Relaxed structures: amorphous Ge26As24Se50

A learned potential made each cell by melting and quenching, and set its density. DFT then relaxed only the atoms.

A cell of the glass (As20Ge21Se41), relaxed in r2SCAN-D3:
82
Lattice="13.3738 0 0 0 13.3738 0 0 0 13.3738" pbc="T T T"
Se 8.72 8.007 0.15
Se 4.784 10.649 0.824
As 11.002 8.031 0.968
Se 8.717 4.207 1.187
Se 5.341 6.54 1.154
As 2.907 3.116 1.32
Se 11.799 1.978 1.445
Ge 7.63 6.324 1.464
As 10.271 10.236 1.903
Se 12.367 11.444 2.004
As 4.321 12.598 2.237
Se 2.394 5.191 2.396
Se 4.923 2.54 2.539
Ge 11.292 0.064 2.767
Se 8.969 13.048 2.897
Se 2.072 12.372 2.957
Ge 4.744 5.205 3.239
Ge 9.504 4.768 3.34
As 11.749 5.768 3.285
Se 2.429 8.615 3.364
Se 6.782 9.885 3.527
Se 7.968 6.509 3.826
As 10.439 9.72 4.328
Ge 5.436 11.672 4.274
Ge 2.067 10.609 4.624
Se 13.002 4.257 4.677
As 3.821 7.283 4.728
Ge 4.275 1.497 4.832
Se 12.25 0.482 4.924
Se 9.188 3.058 4.956
Ge 11.125 7.457 4.985
As 8.934 12.48 5.256
As 8.275 10.045 5.397
Ge 11.434 2.657 5.464
Se 6.71 13.286 5.501
Se 2.015 2.206 5.686
As 13.185 10.441 5.749
Se 13.289 8.067 5.9
Se 3.901 11.131 6.04
Se 5.502 3.186 6.292
Se 2.559 6.007 6.559
Ge 3.323 3.742 6.839
As 9.871 6.321 6.819
Se 6.399 7.363 6.884
Ge 4.104 8.218 7.076
As 12.091 5.431 7.775
Se 11.677 2.971 7.931
Ge 0.035 10.741 8.184
Se 9.762 8.202 8.288
Se 1.307 12.709 8.609
Se 10.16 12.801 8.65
Se 7.938 4.346 8.847
Se 5.21 13.258 8.948
Ge 7.436 7.803 9.001
Se 2.837 3.075 9.216
As 6.646 10.145 9.19
Se 0.848 8.715 9.3
As 4.231 9.798 9.648
Ge 10.018 3.804 9.739
As 11.451 11.135 9.703
As 5.043 2.11 9.831
Se 11.585 5.498 10.147
Se 4.677 6.277 10.079
As 3.872 12.087 10.609
Ge 13.321 12.539 10.585
Ge 8.564 13.232 10.622
Ge 7.213 5.933 10.751
Ge 2.766 4.918 11.139
Se 13.128 1.428 11.276
Se 7.564 10.714 11.387
As 4.545 8.264 11.625
Ge 0.723 9.182 11.631
Se 9.445 2.583 11.66
As 4.145 1.51 12.06
Se 11.832 8.473 12.079
Se 1.14 11.398 12.344
Ge 5.627 11.879 12.325
Ge 11.194 1.219 12.625
Se 10.081 12.549 12.559
Se 2.415 7.862 12.7
As 4.407 3.828 12.83
Se 6.275 0.713 12.924

A cell of the glass (As20Ge21Se41), relaxed in r2SCAN-D3:
82
Lattice="13.3738 0 0 0 13.3738 0 0 0 13.3738" pbc="T T T"
Ge 3.354 10.539 0.428
As 4.809 12.54 0.636
Se 6.864 11.272 0.894
As 13.123 6.243 1.144
Se 11.726 8.265 1.42
Ge 5.885 8.631 1.44
Ge 7.191 5.397 1.462
Ge 4.415 3.777 1.568
Se 11.715 2.772 2.064
Se 1.295 0.333 2.232
As 11.594 11.965 2.23
As 0.626 11.376 2.261
Se 5.19 5.984 2.567
Se 1.537 6.96 2.598
Se 8.977 4.529 2.695
Se 3.6 9.716 2.668
Ge 12.452 0.812 3.01
Se 5.641 2.18 3.002
Se 9.007 0.529 3.468
Ge 7.85 2.647 3.66
Se 9.185 8.952 3.716
Se 1.718 3.651 3.768
Ge 11.498 7.988 3.764
As 3.745 11.879 3.809
As 6.189 11.777 4.188
Se 11.79 5.687 4.369
Ge 0.839 5.734 4.475
Ge 10.827 11.167 4.532
Se 12.583 9.483 5.158
Se 5.548 8.949 5.381
Se 12.596 0.948 5.452
Ge 1.275 2.149 5.551
Se 2.535 10.787 5.604
Se 3.446 1.095 5.674
Ge 7.894 8.743 5.744
As 8.753 0.455 5.893
As 6.3 13.313 5.867
Se 8.245 2.834 6.001
Se 1.896 6.913 6.25
Se 8.309 6.532 6.624
Se 4.961 4.666 6.83
Ge 2.944 12.59 7.056
Se 8.145 10.395 7.424
Se 1.044 3.4 7.537
Ge 2.707 5.112 7.63
Ge 5.777 9.98 7.559
As 12.007 6.285 7.758
Ge 10.239 8.091 7.889
Ge 6.312 6.215 8.056
As 4.995 12.182 8.386
Se 1.059 12.856 8.438
Se 10.799 4.443 8.677
Se 5.319 8.152 9.059
Se 3.774 1.826 9.504
Se 8.686 0.387 9.592
As 10.904 1.248 9.562
Se 12.91 7.472 9.66
Se 7.115 4.762 9.852
As 2.996 5.665 10.009
Se 9.3 7.828 10.116
Ge 9.475 5.515 10.319
As 2.24 0.201 10.403
As 3.695 11.571 10.456
As 0.101 3.368 10.694
Ge 0.664 5.763 10.789
As 12.204 13.026 11.018
As 3.592 3.524 11.219
Se 10.858 11.107 11.185
Ge 11.285 2.703 11.61
Ge 8.939 12.422 11.567
As 5.454 12.855 11.601
As 6.999 10.93 11.834
Ge 5.92 5.907 11.932
Se 10.021 4.581 12.427
Se 1.637 2.993 12.504
Se 1.191 6.993 12.755
Se 4.465 8.741 12.775
As 11.658 0.905 13.242
Se 6.412 3.774 13.248
Se 7.794 7.1 13.274
Se 1.083 10.909 13.267
Se 9.251 0.588 13.354

A cell of the glass (As18Ge21Se39), relaxed in r2SCAN-D3:
78
Lattice="13.1527 0 0 0 13.1527 0 0 0 13.1527" pbc="T T T"
As 1.933 12.134 0.019
As 11.818 0.107 0.347
Se 4.936 5.813 0.531
Se 0.732 3.734 1.021
Se 10.514 7.5 0.977
As 5.222 0.181 1.318
Ge 9.988 3.159 1.576
Se 8.967 10.973 1.633
Ge 2.231 2.036 1.667
Se 7.712 3.285 2.036
Se 10.785 1.032 2.277
Se 6.687 8.036 2.436
As 1.895 11.648 2.448
Ge 7.509 0.86 2.512
As 5.737 5.845 2.825
Se 0.947 0.592 3.047
Se 3.896 2.973 3.046
Se 10.923 4.888 3.061
As 10.882 10.71 3.069
As 4.272 11.913 3.104
Ge 10.959 8.236 3.24
Se 2.883 8.72 3.23
Se 0.1 7.831 3.687
Ge 4.261 0.936 4.273
Ge 4.014 7.049 4.254
Ge 7.288 8.385 4.69
Se 6.522 1.297 4.794
As 12.412 3.98 4.775
Ge 9.021 4.76 4.867
Se 7.267 10.745 4.91
Se 9.452 7.451 5.185
Ge 9.616 11.206 5.166
Se 2.484 5.397 5.507
Se 10.035 0.393 5.63
Ge 0.005 6.329 5.741
Ge 1.299 12.072 5.885
As 5.4 7.774 6.188
Se 2.922 0.982 6.262
Se 10.706 3.934 6.473
Se 3.084 10.572 6.742
Se 5.929 5.471 6.833
Se 10.371 10.397 7.284
Ge 6.982 12.706 7.432
Ge 4.344 12.444 7.517
Ge 11.046 12.659 7.596
Ge 3.691 5.303 7.667
Se 6.842 2.007 7.897
Se 0.156 12.97 8.019
Se 3.522 3.259 8.926
Se 13.057 8.876 8.874
Se 0.243 5.028 8.95
Se 3.473 7.222 9.04
Se 7.191 11.409 9.645
Se 10.322 0.816 9.733
Ge 8.216 2.254 9.724
Se 8.896 4.535 9.737
Ge 1.157 7.081 9.698
Se 3.465 12.821 9.747
Se 7.749 7.779 9.95
As 3.114 10.458 10.116
As 6.796 5.601 10.36
As 0.641 10.515 10.442
As 1.811 3.996 10.487
Se 0.663 1.886 10.737
Se 10.54 10.301 11.341
Ge 7.422 12.679 11.56
Se 7.033 1.842 11.755
Ge 9.922 12.569 11.887
Se 1.102 6.974 12.058
As 7.053 8.439 12.165
Se 10.627 3.691 12.521
As 0.837 9.274 12.61
As 3.202 10.103 12.614
Ge 12.588 2.356 12.716
As 7.197 6.041 12.831
As 3.39 0.927 12.968
Ge 9.274 9.247 13.122
Se 6.04 11.545 13.119

A cell of the glass (As20Ge21Se41), relaxed in r2SCAN-D3:
82
Lattice="13.3738 0 0 0 13.3738 0 0 0 13.3738" pbc="T T T"
As 4.43 11.141 0.17
As 1.869 3.831 0.31
Se 6.552 9.97 0.39
Ge 4.894 2.334 0.555
Se 1.134 11.636 0.85
Ge 5.128 5.784 1.049
Se 2.751 5.879 1.289
Se 9.322 5.81 1.561
Se 3.266 1.16 1.716
Se 10.453 10.514 1.659
Se 6.027 3.831 1.988
As 2.866 10.336 1.979
Se 5.825 7.493 2.534
Se 12.32 3.556 2.713
Se 12.529 7.313 2.804
As 9.536 12.228 3.116
Se 11.544 0.21 3.157
Ge 11.057 5.474 3.185
Ge 7.936 6.661 3.262
Ge 10.993 9.001 3.405
As 10.392 2.289 3.46
As 5.167 12.38 3.502
Se 2.84 11.903 3.824
Se 6.154 10.413 4.365
Se 8.953 8.404 4.495
Se 7.806 0.868 4.956
Se 7.834 5.004 4.996
Se 12.017 10.284 5.091
As 10.169 5.202 5.52
As 9.833 11.245 5.464
Ge 5.612 0.241 5.579
Se 4.708 2.494 5.681
As 10.691 2.751 5.907
Se 0.782 6.177 5.85
Se 4.605 6.271 5.902
Se 0.789 2.418 6.181
Se 2.816 9.877 6.244
Ge 10.796 13.364 6.424
Ge 5.34 9.884 6.653
Ge 8.305 2.365 6.862
As 12.311 7.155 6.996
Ge 2.949 2.635 7.243
Ge 2.674 6.333 7.295
As 5.27 12.26 7.574
As 5.651 5.013 7.683
Se 12.664 12.346 7.687
Ge 0.422 0.948 7.984
As 2.547 8.647 8.247
Se 0.141 8.997 8.317
Se 9.219 0.372 8.446
Se 8.56 9.936 8.514
Ge 7.475 12.071 8.569
Se 2.617 0.852 8.834
As 3.392 4.534 8.78
Se 6.37 7.046 8.858
As 11.743 5.886 9.111
As 0.246 4.274 9.226
Se 12.121 2.385 9.411
Ge 3.729 10.35 10.095
Ge 13.03 7.632 10.309
Se 8.129 3.936 10.396
Se 1.541 11.567 10.364
Se 6.306 12.077 10.687
Ge 7.362 6.158 10.82
Ge 9.025 9.747 10.856
Se 11.28 10.652 10.927
Se 1.724 6.796 11.11
Ge 0.667 4.731 11.65
Se 9.247 7.457 11.557
Ge 11.875 2.413 11.938
Se 3.556 3.172 12.124
Se 5.352 6.275 12.094
As 12.363 8.995 12.239
Ge 1.2 10.199 12.25
Se 11.74 4.743 12.425
As 3.416 9.158 12.396
As 7.891 11.404 12.363
Se 9.845 1.341 12.472
Se 6.608 1.287 12.698
As 8.224 3.111 12.699
Ge 2.391 0.403 12.756
Se 13.32 1.073 13.187

A cell of the glass (As20Ge21Se41), relaxed in r2SCAN-D3:
82
Lattice="13.3738 0 0 0 13.3738 0 0 0 13.3738" pbc="T T T"
As 11.942 6.413 0.412
Se 12.267 10.135 0.419
Ge 6.146 0.636 0.637
Se 8.549 1.222 0.848
Ge 1.183 3.968 1.114
Se 12.158 4.301 1.546
As 9.265 12.589 1.79
Se 5.22 2.596 1.914
As 8.43 4.843 1.945
Se 7.036 6.769 1.904
Se 5.876 11.868 1.981
Ge 11.071 10.264 2.529
Se 11.072 0.444 2.73
As 1.272 13.358 2.794
Se 2.873 5.099 2.978
Se 2.649 9.279 3.007
As 0.457 2.276 3.27
Ge 6.876 3.463 3.292
Ge 1.216 7.181 3.295
Se 11.778 8.159 3.546
As 12.617 12.192 3.614
As 5.398 6.775 3.743
As 7.481 11.977 3.679
Se 9.808 5.436 3.813
As 8.269 9.61 3.78
As 2.57 3.109 4.361
Se 8.155 1.855 4.463
Se 6.253 8.775 4.849
Ge 9.993 3.312 4.884
Ge 2.512 12.756 4.851
Se 4.623 0.503 5.111
Se 6.107 4.894 5.069
Ge 2.304 10.316 5.06
As 12.243 2.344 5.303
As 12.954 4.685 5.631
Se 9.539 10.336 5.713
Se 1.123 7.245 5.791
Ge 11.487 8.889 5.804
As 5.937 12.016 5.825
As 12.464 12.523 6.115
Ge 0.131 10.278 6.254
Se 1.7 3.878 6.432
As 3.38 7.324 6.487
Se 1.142 0.254 6.628
Ge 8.616 6.343 6.612
Se 9.53 3.97 7.146
As 3.413 9.7 7.207
Se 7.305 13.179 7.407
Se 10.947 7.358 7.596
Ge 11.831 4.978 7.928
Se 7.002 9.381 8.1
Se 1.296 10.001 8.315
Se 4.235 4.145 8.581
Ge 3.097 6.214 8.686
Se 7.547 5.749 8.816
As 10.18 11.113 8.798
Se 3.842 13.196 8.761
Ge 7.736 11.462 9.063
Se 10.958 13.323 9.235
Se 0.837 6.473 9.355
Se 0.843 2.173 9.586
Ge 6.745 7.721 9.729
Ge 2.102 0.348 10.33
Se 4.267 7.733 10.271
Se 6.812 2.198 10.478
Ge 5.27 0.388 10.58
Ge 5.481 4.171 10.609
Se 10.72 9.757 10.665
Se 6.757 11.961 11.192
Ge 0.111 5.116 11.256
Se 0.714 12.045 11.278
Ge 11.935 13.056 11.391
Se 11.249 5.944 11.486
Se 7.624 7.778 11.905
Ge 0.483 2.693 11.952
Se 3.581 0.804 12.188
Se 3.58 4.288 12.185
Se 11.615 1.782 12.381
As 6.521 5.683 12.401
As 4.239 6.532 12.537
As 10.574 11.283 12.526
Se 0.951 6.419 13.235

A cell of the glass (As18Ge21Se39), relaxed in r2SCAN-D3:
78
Lattice="13.1527 0 0 0 13.1527 0 0 0 13.1527" pbc="T T T"
Se 11.341 3.473 0
Se 0.803 0.736 0.243
As 4.527 1.519 0.152
As 6.438 13.078 0.495
Ge 0.548 6.62 0.999
Se 11.447 7.216 1.232
Se 4.985 11.286 1.338
Se 1.854 8.575 1.488
As 7.379 5.505 1.893
Ge 0.514 10.548 1.865
Se 8.058 3.228 2.079
Ge 10.456 3.277 2.152
Se 1.14 4.832 2.463
Se 10.787 0.964 2.766
Ge 5.933 12.802 2.875
Se 1.989 11.861 3.221
Se 8.979 8.571 3.28
Se 11.799 10.454 3.348
Se 5.157 8.535 3.634
Se 4.266 1.154 3.671
Se 4.531 4.846 3.694
Ge 8.614 6.29 3.885
As 10.834 4.892 4.036
As 1.233 6.119 4.525
Ge 7.195 9.478 4.54
Se 7.381 11.887 4.54
As 12.044 6.841 4.743
Ge 0.082 11.867 4.663
Ge 11.917 0.905 4.882
Ge 5.309 2.947 4.852
Ge 5.15 6.626 5.207
Ge 2.958 9.247 5.185
Se 7.634 2.737 5.372
Ge 12.078 3.304 5.492
As 1.251 3.974 5.798
As 7.425 6.334 6.122
Se 4.14 11.106 6.345
Se 0.366 10.324 6.518
Se 7.577 8.628 6.725
Se 10.61 0.238 6.782
Se 3.584 7.245 6.812
Se 4.45 2.985 7.048
Se 1.575 0.604 7.384
As 10.669 3.891 7.397
Ge 6.664 2.301 7.527
As 11.887 6.078 7.534
Ge 2.214 11.413 7.636
As 0.834 4.809 8.086
Se 6.9 0.06 8.199
Ge 12.483 0.79 8.222
As 12.304 3.162 9.087
Se 7.295 3.347 9.542
Se 8.76 6.837 9.543
Se 4.444 5.621 9.604
Se 12.56 12.135 9.764
Se 1.695 8.38 9.901
Se 8.614 10.891 10.021
Ge 11.141 6.309 10.117
As 2.548 10.64 10.078
Se 4.829 9.81 10.158
As 7.373 1.068 10.357
Se 9.773 1.259 10.522
Ge 3.858 7.683 10.647
Se 11.659 8.647 10.706
Ge 9.306 8.741 10.831
Ge 10.435 12.173 10.846
Se 3.81 0.87 11.073
As 1.559 1.746 11.317
Ge 4.229 4.777 11.845
Se 0.883 5.658 11.932
Ge 10.677 5.737 12.627
Se 5.95 3.393 12.737
As 2.148 3.776 12.744
As 8.203 6.022 12.773
As 0.154 11.624 12.781
Se 4.324 6.936 12.88
Se 8.254 8.426 12.941
Se 10.927 11.579 13.095
